Relaxed structures: Fm-3m ZrO2(111) on Fm-3m CaSe(100)

5 cells of ZrO2(111) on 3 of CaSe(100), with [1-21] along [001]; the film is strained by −1.1% and −4.9% in the plane and +3.6% along its normal. The learned potential PET-MAD placed the film on the substrate, for up to three pairs of terminations. DFT then relaxed up to 6 Å on each side of the interface, with the rest of the substrate held and the rest of the film rigid, and the same atoms of each slab alone.

The interface (21 Ca, 70 O, 21 Se and 35 Zr atoms), relaxed in r2SCAN+rVV10:
147
Lattice="4.1864 4.1864 0 -8.3727 4.1864 0 0 0 53.76" pbc="T T F"
Se -2.093 2.092 6.716
Se -6.279 6.279 6.716
Se -2.093 6.279 6.716
Ca -4.186 4.185 6.828
Ca 0.001 4.185 6.828
Ca -4.186 8.372 6.828
Ca -2.093 2.093 9.682
Ca 2.094 2.093 9.682
Se -4.188 4.186 9.723
Se -0.002 4.186 9.723
Se 4.185 4.186 9.723
Ca -2.093 6.279 9.682
Ca 0 0 12.661
Se -2.093 2.093 12.661
Se 2.093 2.093 12.661
Ca -4.186 4.186 12.661
Ca 0 4.186 12.661
Se -2.093 6.279 12.661
Se 0 0 15.621
Ca -2.093 2.093 15.621
Ca 2.093 2.093 15.621
Se -4.186 4.186 15.621
Se 0 4.186 15.621
Ca -2.093 6.279 15.621
Ca 0 0 18.581
Se -2.093 2.093 18.581
Se 2.093 2.093 18.581
Ca -4.186 4.186 18.581
Ca 0 4.186 18.581
Se -2.093 6.279 18.581
Ca -2.076 2.102 21.533
Ca 2.102 2.11 21.535
Se -8.343 4.184 21.549
Se -4.202 4.171 21.527
Ca -2.111 6.262 21.514
Se -0.002 4.216 21.55
Se -2.076 2.167 24.429
Se -6.203 6.296 24.432
Ca 0.078 0.079 24.535
Ca -4.222 4.149 24.463
Ca 0.077 4.265 24.537
Se -2.158 6.218 24.626
O -4.091 4.283 26.833
O -7.523 3.876 26.902
O -0.327 5.051 26.908
O -1.423 1.849 27.371
O 1.83 2.782 27.367
Zr -2.593 5.792 27.366
Zr -3.414 2.439 27.944
Zr -5.95 4.973 27.94
Zr -0.109 3.294 28.103
Zr 3.279 4.092 28.1
O -5.534 2.858 28.516
O -2.115 4.077 28.543
O -4.314 6.27 28.526
O 0.549 1.279 28.917
O 1.267 4.749 28.92
O -3.505 2.579 30.124
O -5.808 4.887 30.125
O -0.257 3.245 30.212
O 3.233 3.941 30.21
O -2.646 5.748 30.458
Zr 0.416 1.275 31.012
Zr -5.429 2.961 30.99
Zr -2.12 3.86 31.046
Zr 1.26 4.618 31.013
Zr -4.531 6.269 31.056
O -1.532 1.803 31.767
O 1.787 2.671 31.769
O -0.594 5.223 31.792
O -3.165 7.796 31.795
O -4.064 4.324 31.897
O 0.394 1.247 33.287
O -5.467 2.921 33.287
O -2.118 3.759 33.287
O 1.231 4.596 33.287
O -4.63 6.271 33.287
Zr -1.55 1.815 34.069
Zr 1.799 2.653 34.069
Zr -4.062 4.327 34.069
Zr -0.713 5.165 34.069
Zr -3.225 7.676 34.069
O -3.493 2.383 34.85
O -0.144 3.22 34.85
O 3.205 4.058 34.85
O -6.005 4.895 34.85
O -2.656 5.732 34.85
O -1.56 1.805 36.327
O 1.789 2.642 36.327
O -4.072 4.317 36.327
O -0.723 5.154 36.327
O -3.235 7.666 36.327
Zr -3.504 2.374 37.109
Zr -0.155 3.211 37.109
Zr 3.194 4.048 37.109
Zr -6.016 4.885 37.109
Zr -2.667 5.723 37.109
O 0.414 1.267 37.891
O -5.447 2.941 37.891
O -2.098 3.778 37.891
O 1.251 4.616 37.891
O -4.61 6.29 37.891
O -3.514 2.363 39.368
O -0.165 3.201 39.368
O 3.184 4.038 39.368
O -6.026 4.875 39.368
O -2.676 5.712 39.368
Zr 0.403 1.257 40.15
Zr -5.458 2.932 40.15
Zr -2.108 3.769 40.15
Zr 1.24 4.606 40.15
Zr -4.62 6.281 40.15
O -1.54 1.825 40.931
O 1.809 2.662 40.931
O -4.052 4.337 40.931
O -0.702 5.174 40.931
O -3.214 7.686 40.931
O 0.37 1.222 42.404
O -5.491 2.896 42.404
O -2.142 3.733 42.404
O 1.207 4.571 42.404
O -4.654 6.245 42.404
Zr -1.58 1.786 43.181
Zr 1.769 2.623 43.181
Zr -4.092 4.297 43.181
Zr -0.743 5.135 43.181
Zr -3.254 7.646 43.181
O -3.525 2.35 43.968
O -0.176 3.188 43.968
O 3.173 4.025 43.968
O -6.037 4.862 43.968
O -2.688 5.699 43.968
O -1.617 1.745 45.394
O 1.732 2.582 45.394
O -4.129 4.257 45.394
O -0.78 5.094 45.394
O -3.292 7.606 45.394
Zr -3.545 2.33 46.178
Zr -0.196 3.167 46.178
Zr 3.153 4.005 46.178
Zr -6.057 4.842 46.178
Zr -2.708 5.679 46.178
O 0.34 1.189 47.033
O -5.521 2.864 47.033
O -2.172 3.701 47.033
O 1.177 4.538 47.033
O -4.684 6.213 47.033

The strained slab of Fm-3m ZrO2(111) alone (70 O and 35 Zr atoms), relaxed in r2SCAN+rVV10:
105
Lattice="4.1864 4.1864 0 -8.3727 4.1864 0 0 0 33.6" pbc="T T F"
O -1.472 1.894 6.863
O 1.877 2.731 6.863
O -3.984 4.405 6.863
O -0.635 5.243 6.863
O -3.147 7.755 6.863
Zr -3.45 2.428 7.715
Zr -0.101 3.265 7.715
Zr 3.248 4.102 7.715
Zr -5.962 4.939 7.715
Zr -2.613 5.777 7.715
O 0.482 1.336 8.498
O -5.379 3.011 8.498
O -2.03 3.848 8.498
O 1.319 4.685 8.498
O -4.542 6.36 8.498
O -3.472 2.406 9.926
O -0.123 3.243 9.926
O 3.226 4.081 9.926
O -5.984 4.918 9.925
O -2.635 5.755 9.926
Zr 0.442 1.297 10.714
Zr -5.419 2.972 10.714
Zr -2.07 3.809 10.714
Zr 1.28 4.646 10.714
Zr -4.581 6.321 10.714
O -1.506 1.861 11.501
O 1.843 2.698 11.501
O -4.018 4.373 11.501
O -0.669 5.21 11.501
O -3.18 7.722 11.501
O 0.403 1.258 12.979
O -5.458 2.933 12.979
O -2.109 3.77 12.979
O 1.24 4.607 12.979
O -4.621 6.282 12.979
Zr -1.541 1.827 13.761
Zr 1.808 2.664 13.761
Zr -4.053 4.339 13.761
Zr -0.704 5.176 13.761
Zr -3.216 7.688 13.761
O -3.484 2.394 14.543
O -0.135 3.232 14.543
O 3.214 4.069 14.543
O -5.996 4.906 14.543
O -2.647 5.744 14.543
O -1.551 1.817 16.02
O 1.798 2.654 16.02
O -4.063 4.328 16.02
O -0.714 5.166 16.02
O -3.226 7.677 16.02
Zr -3.495 2.385 16.802
Zr -0.146 3.222 16.802
Zr 3.203 4.06 16.802
Zr -6.007 4.897 16.802
Zr -2.658 5.734 16.802
O 0.423 1.278 17.583
O -5.438 2.953 17.583
O -2.089 3.79 17.583
O 1.26 4.627 17.583
O -4.601 6.302 17.583
O -3.505 2.375 19.06
O -0.156 3.212 19.06
O 3.193 4.049 19.06
O -6.016 4.886 19.06
O -2.667 5.724 19.06
Zr 0.412 1.269 19.842
Zr -5.449 2.943 19.842
Zr -2.099 3.781 19.842
Zr 1.25 4.618 19.842
Zr -4.611 6.292 19.842
O -1.531 1.836 20.624
O 1.818 2.674 20.624
O -4.043 4.348 20.624
O -0.693 5.185 20.624
O -3.205 7.697 20.624
O 0.379 1.233 22.096
O -5.482 2.908 22.096
O -2.133 3.745 22.096
O 1.216 4.582 22.096
O -4.645 6.257 22.096
Zr -1.571 1.797 22.874
Zr 1.778 2.634 22.874
Zr -4.083 4.309 22.874
Zr -0.734 5.146 22.874
Zr -3.245 7.658 22.874
O -3.516 2.362 23.66
O -0.167 3.199 23.66
O 3.182 4.036 23.66
O -6.027 4.874 23.66
O -2.678 5.711 23.66
O -1.608 1.756 25.086
O 1.741 2.594 25.086
O -4.12 4.268 25.086
O -0.771 5.105 25.086
O -3.283 7.617 25.086
Zr -3.536 2.342 25.87
Zr -0.187 3.179 25.87
Zr 3.162 4.016 25.87
Zr -6.048 4.853 25.87
Zr -2.699 5.691 25.87
O 0.349 1.2 26.726
O -5.512 2.875 26.726
O -2.163 3.712 26.726
O 1.187 4.55 26.726
O -4.674 6.224 26.726
